Relaxed structures: P42/mnm MgF2(100) on R-3m RbSmO2(10-14)

6 cells of MgF2(100) on 3 of RbSmO2(10-14), with [01-2] along [20-2-1]; the film is strained by +3.4% and −4.2% in the plane and +1.2% along its normal. The learned potential PET-MAD placed the film on the substrate, for up to three pairs of terminations. DFT then relaxed up to 6 Å on each side of the interface, with the rest of the substrate held and the rest of the film rigid, and the same atoms of each slab alone.

The interface (96 F, 48 Mg, 42 O, 21 Rb and 21 Sm atoms), relaxed in r2SCAN+rVV10:
228
Lattice="0 7.7012 0 -10.7161 0 0 0 0 50.4" pbc="T T F"
Rb -10.707 5.52 6.97
Rb -7.135 5.52 6.97
Rb -3.563 5.52 6.97
O -8.933 0.279 7.222
O -5.361 0.279 7.222
O -1.789 0.279 7.222
Sm -7.147 1.642 7.462
Sm -3.575 1.642 7.462
Sm -0.003 1.642 7.462
O -8.93 3.217 7.567
O -5.358 3.217 7.567
O -1.786 3.217 7.567
O -7.144 1.851 9.618
O -3.572 1.851 9.618
O 0 1.851 9.618
Sm -8.932 3.369 9.826
Sm -5.36 3.369 9.826
Sm -1.788 3.369 9.826
Rb -8.926 7.115 9.84
Rb -5.354 7.115 9.84
Rb -1.782 7.115 9.84
O -7.145 4.831 10.11
O -3.573 4.831 10.11
O -0.001 4.831 10.11
O -8.93 3.377 12.141
O -5.358 3.377 12.141
O -1.786 3.377 12.141
Rb -7.144 1.074 12.381
Rb -3.572 1.074 12.381
Rb 0 1.074 12.381
Sm -7.144 4.925 12.381
Sm -3.572 4.925 12.381
Sm 0 4.925 12.381
O -8.93 6.472 12.62
O -5.358 6.472 12.62
O -1.786 6.472 12.62
O -7.144 5.033 14.754
O -3.572 5.033 14.754
O 0 5.033 14.754
Rb -8.93 2.731 14.993
Rb -5.358 2.731 14.993
Rb -1.786 2.731 14.993
Sm -8.93 6.581 14.993
Sm -5.358 6.581 14.993
Sm -1.786 6.581 14.993
O -7.144 0.428 15.232
O -3.572 0.428 15.232
O 0 0.428 15.232
O -8.93 6.69 17.366
O -5.358 6.69 17.366
O -1.786 6.69 17.366
Sm -7.144 0.537 17.605
Sm -3.572 0.537 17.605
Sm 0 0.537 17.605
Rb -7.144 4.387 17.605
Rb -3.572 4.387 17.605
Rb 0 4.387 17.605
O -8.93 2.085 17.845
O -5.358 2.085 17.845
O -1.786 2.085 17.845
O -10.711 0.64 19.967
O -7.147 0.616 19.978
O -3.578 0.622 19.968
Sm -1.776 2.133 20.21
Sm -8.93 2.157 20.224
Sm -5.372 2.151 20.237
Rb -1.785 6.041 20.169
Rb -8.937 6.061 20.242
Rb -5.355 6.057 20.246
O -0.002 3.723 20.427
O -7.122 3.749 20.522
O -3.603 3.721 20.513
O -5.381 2.216 22.53
O -8.947 2.311 22.526
O -1.75 2.268 22.521
Sm -0.029 3.924 22.685
Sm -7.197 3.77 22.824
Sm -3.504 3.75 22.758
O -1.85 5.317 22.771
Rb -3.578 7.664 22.921
Rb -10.706 0.05 23.047
O -8.9 5.294 22.984
Rb -7.116 7.697 23.01
O -5.271 5.035 23.615
F -0.892 3.68 25.105
F -2.914 1.286 25.243
F -8.32 1.101 25.255
F -6.985 3.771 25.351
Mg -5.49 5.16 25.539
F -10.354 6.569 25.499
F -5.078 7.095 25.457
Mg -1.543 2.202 26.233
Mg -10.502 4.788 26.249
Mg -6.976 2.095 26.298
Mg -8.788 7.296 26.35
Mg -3.404 7.438 26.325
F -3.408 5.538 26.808
F -5.271 2.643 26.96
F -8.792 5.418 27.027
F -1.642 0.374 27.095
F -10.61 2.912 27.137
F -7.101 0.279 27.169
F -6.16 5.473 27.505
F -2.628 2.956 27.629
F -0.832 5.47 27.711
F -9.754 0.363 27.793
F -7.985 2.851 27.755
F -4.304 0.31 27.886
Mg -7.745 4.688 28.508
Mg -2.541 4.763 28.469
Mg -9.629 2.182 28.643
Mg -4.292 2.187 28.553
Mg -6.004 7.241 28.56
Mg -0.696 7.29 28.597
F -5.91 1.381 29.449
F -9.429 3.999 29.445
F -4.134 4 29.382
F -7.658 6.484 29.421
F -2.354 6.537 29.406
F -0.546 1.395 29.464
F -3.223 1.432 30.04
F -6.758 3.95 30.005
F -1.443 3.972 29.984
F -10.368 6.533 30.042
F -5.008 6.505 30.043
F -8.587 1.396 30.068
Mg -6.942 2.154 30.903
Mg -1.583 2.154 30.903
Mg -10.514 4.721 30.903
Mg -5.156 4.721 30.903
Mg -8.728 7.288 30.903
Mg -3.37 7.288 30.903
F -7.11 0.361 31.788
F -1.752 0.361 31.788
F -10.682 2.928 31.788
F -5.324 2.928 31.788
F -8.896 5.495 31.788
F -3.538 5.495 31.788
F -9.789 0.359 32.339
F -4.431 0.359 32.339
F -8.003 2.926 32.339
F -2.645 2.926 32.339
F -6.217 5.493 32.339
F -0.859 5.493 32.339
Mg -9.622 2.153 33.224
Mg -4.264 2.153 33.224
Mg -7.836 4.72 33.224
Mg -2.478 4.72 33.224
Mg -6.05 7.287 33.224
Mg -0.692 7.287 33.224
F -5.881 1.38 34.11
F -0.523 1.38 34.11
F -9.453 3.947 34.11
F -4.095 3.947 34.11
F -7.667 6.514 34.11
F -2.309 6.514 34.11
F -8.56 1.381 34.659
F -3.202 1.381 34.659
F -6.774 3.949 34.659
F -1.416 3.949 34.659
F -10.346 6.516 34.659
F -4.988 6.516 34.659
Mg -6.942 2.154 35.546
Mg -1.583 2.154 35.546
Mg -10.514 4.721 35.546
Mg -5.156 4.721 35.546
Mg -8.728 7.288 35.546
Mg -3.37 7.288 35.546
F -7.11 0.361 36.431
F -1.752 0.361 36.431
F -10.682 2.928 36.431
F -5.324 2.928 36.431
F -8.896 5.495 36.431
F -3.538 5.495 36.431
F -9.789 0.359 36.982
F -4.431 0.359 36.982
F -8.003 2.926 36.982
F -2.645 2.926 36.982
F -6.217 5.493 36.982
F -0.859 5.493 36.982
Mg -9.622 2.153 37.867
Mg -4.264 2.153 37.867
Mg -7.836 4.72 37.867
Mg -2.478 4.72 37.867
Mg -6.05 7.287 37.867
Mg -0.692 7.287 37.867
F -5.902 1.398 38.737
F -0.544 1.398 38.737
F -9.474 3.965 38.737
F -4.116 3.965 38.737
F -7.688 6.532 38.737
F -2.33 6.532 38.737
F -8.583 1.4 39.343
F -3.225 1.4 39.343
F -6.797 3.967 39.343
F -1.439 3.967 39.343
F -10.369 6.534 39.343
F -5.011 6.534 39.343
Mg -6.941 2.155 40.207
Mg -1.583 2.155 40.207
Mg -10.513 4.722 40.207
Mg -5.155 4.722 40.207
Mg -8.727 7.289 40.207
Mg -3.369 7.289 40.207
F -7.059 0.325 41.051
F -1.701 0.325 41.051
F -10.632 2.892 41.051
F -5.274 2.892 41.051
F -8.845 5.459 41.051
F -3.487 5.459 41.051
F -9.698 0.293 41.749
F -4.34 0.293 41.749
F -7.912 2.86 41.749
F -2.554 2.86 41.749
F -6.126 5.427 41.749
F -0.768 5.427 41.749
Mg -9.673 2.192 42.579
Mg -4.315 2.192 42.579
Mg -7.887 4.759 42.579
Mg -2.529 4.759 42.579
Mg -6.101 7.326 42.579
Mg -0.743 7.326 42.579
F -5.723 1.269 43.514
F -0.365 1.269 43.514
F -9.295 3.837 43.514
F -3.937 3.837 43.514
F -7.509 6.404 43.514
F -2.151 6.404 43.514

The strained slab of P42/mnm MgF2(100) alone (96 F and 48 Mg atoms), relaxed in r2SCAN+rVV10:
144
Lattice="0 7.7012 0 -10.7161 0 0 0 0 32" pbc="T T F"
F -8.421 1.251 6.885
F -3.063 1.251 6.885
F -6.635 3.818 6.885
F -1.277 3.818 6.885
F -10.207 6.385 6.885
F -4.849 6.385 6.885
Mg -7.005 2.169 7.805
Mg -1.647 2.169 7.805
Mg -10.578 4.736 7.805
Mg -5.219 4.736 7.805
Mg -8.791 7.303 7.805
Mg -3.433 7.303 7.805
F -7.031 0.27 8.638
F -1.673 0.27 8.638
F -10.603 2.837 8.638
F -5.245 2.837 8.638
F -8.817 5.404 8.638
F -3.459 5.404 8.638
F -9.751 0.301 9.33
F -4.393 0.301 9.33
F -7.965 2.868 9.33
F -2.607 2.868 9.33
F -6.179 5.435 9.33
F -0.821 5.435 9.33
Mg -9.628 2.129 10.173
Mg -4.27 2.129 10.173
Mg -7.842 4.696 10.173
Mg -2.484 4.696 10.173
Mg -6.056 7.263 10.173
Mg -0.698 7.263 10.173
F -5.911 1.373 11.042
F -0.553 1.373 11.042
F -9.483 3.941 11.042
F -4.125 3.941 11.042
F -7.697 6.508 11.042
F -2.339 6.508 11.042
F -8.59 1.373 11.647
F -3.232 1.373 11.647
F -6.804 3.94 11.647
F -1.446 3.94 11.647
F -10.376 6.508 11.647
F -5.018 6.508 11.647
Mg -6.953 2.13 12.518
Mg -1.595 2.13 12.518
Mg -10.525 4.697 12.518
Mg -5.167 4.697 12.518
Mg -8.739 7.264 12.518
Mg -3.381 7.264 12.518
F -7.121 0.337 13.404
F -1.763 0.337 13.404
F -10.693 2.904 13.404
F -5.335 2.904 13.404
F -8.907 5.471 13.404
F -3.549 5.471 13.404
F -9.801 0.334 13.954
F -4.443 0.334 13.954
F -8.015 2.902 13.954
F -2.657 2.902 13.954
F -6.229 5.469 13.954
F -0.871 5.469 13.954
Mg -9.633 2.129 14.839
Mg -4.275 2.129 14.839
Mg -7.847 4.696 14.839
Mg -2.489 4.696 14.839
Mg -6.061 7.263 14.839
Mg -0.703 7.263 14.839
F -5.893 1.355 15.726
F -0.535 1.355 15.726
F -9.465 3.922 15.726
F -4.107 3.922 15.726
F -7.679 6.489 15.726
F -2.321 6.489 15.726
F -8.572 1.357 16.275
F -3.213 1.357 16.275
F -6.786 3.924 16.275
F -1.427 3.924 16.275
F -10.358 6.491 16.275
F -5 6.491 16.275
Mg -6.953 2.13 17.161
Mg -1.595 2.13 17.161
Mg -10.525 4.697 17.161
Mg -5.167 4.697 17.161
Mg -8.739 7.264 17.161
Mg -3.381 7.264 17.161
F -7.121 0.337 18.047
F -1.763 0.337 18.047
F -10.693 2.904 18.047
F -5.335 2.904 18.047
F -8.907 5.471 18.047
F -3.549 5.471 18.047
F -9.801 0.334 18.597
F -4.443 0.334 18.597
F -8.015 2.902 18.597
F -2.657 2.902 18.597
F -6.229 5.469 18.597
F -0.871 5.469 18.597
Mg -9.633 2.129 19.482
Mg -4.275 2.129 19.482
Mg -7.847 4.696 19.482
Mg -2.489 4.696 19.482
Mg -6.061 7.263 19.482
Mg -0.703 7.263 19.482
F -5.914 1.373 20.352
F -0.556 1.373 20.352
F -9.486 3.94 20.352
F -4.128 3.94 20.352
F -7.7 6.507 20.352
F -2.342 6.507 20.352
F -8.595 1.375 20.958
F -3.237 1.375 20.958
F -6.809 3.942 20.958
F -1.451 3.942 20.958
F -10.381 6.509 20.958
F -5.023 6.509 20.958
Mg -6.952 2.13 21.822
Mg -1.594 2.13 21.822
Mg -10.525 4.697 21.822
Mg -5.166 4.697 21.822
Mg -8.739 7.264 21.822
Mg -3.381 7.264 21.822
F -7.071 0.3 22.666
F -1.713 0.3 22.666
F -10.643 2.867 22.666
F -5.285 2.867 22.666
F -8.857 5.434 22.666
F -3.499 5.434 22.666
F -9.71 0.268 23.365
F -4.352 0.268 23.365
F -7.924 2.835 23.365
F -2.566 2.835 23.365
F -6.138 5.402 23.365
F -0.78 5.402 23.365
Mg -9.685 2.168 24.194
Mg -4.327 2.168 24.194
Mg -7.899 4.735 24.194
Mg -2.541 4.735 24.194
Mg -6.113 7.302 24.194
Mg -0.755 7.302 24.194
F -5.734 1.245 25.129
F -0.376 1.245 25.129
F -9.306 3.812 25.129
F -3.948 3.812 25.129
F -7.52 6.379 25.129
F -2.162 6.379 25.129
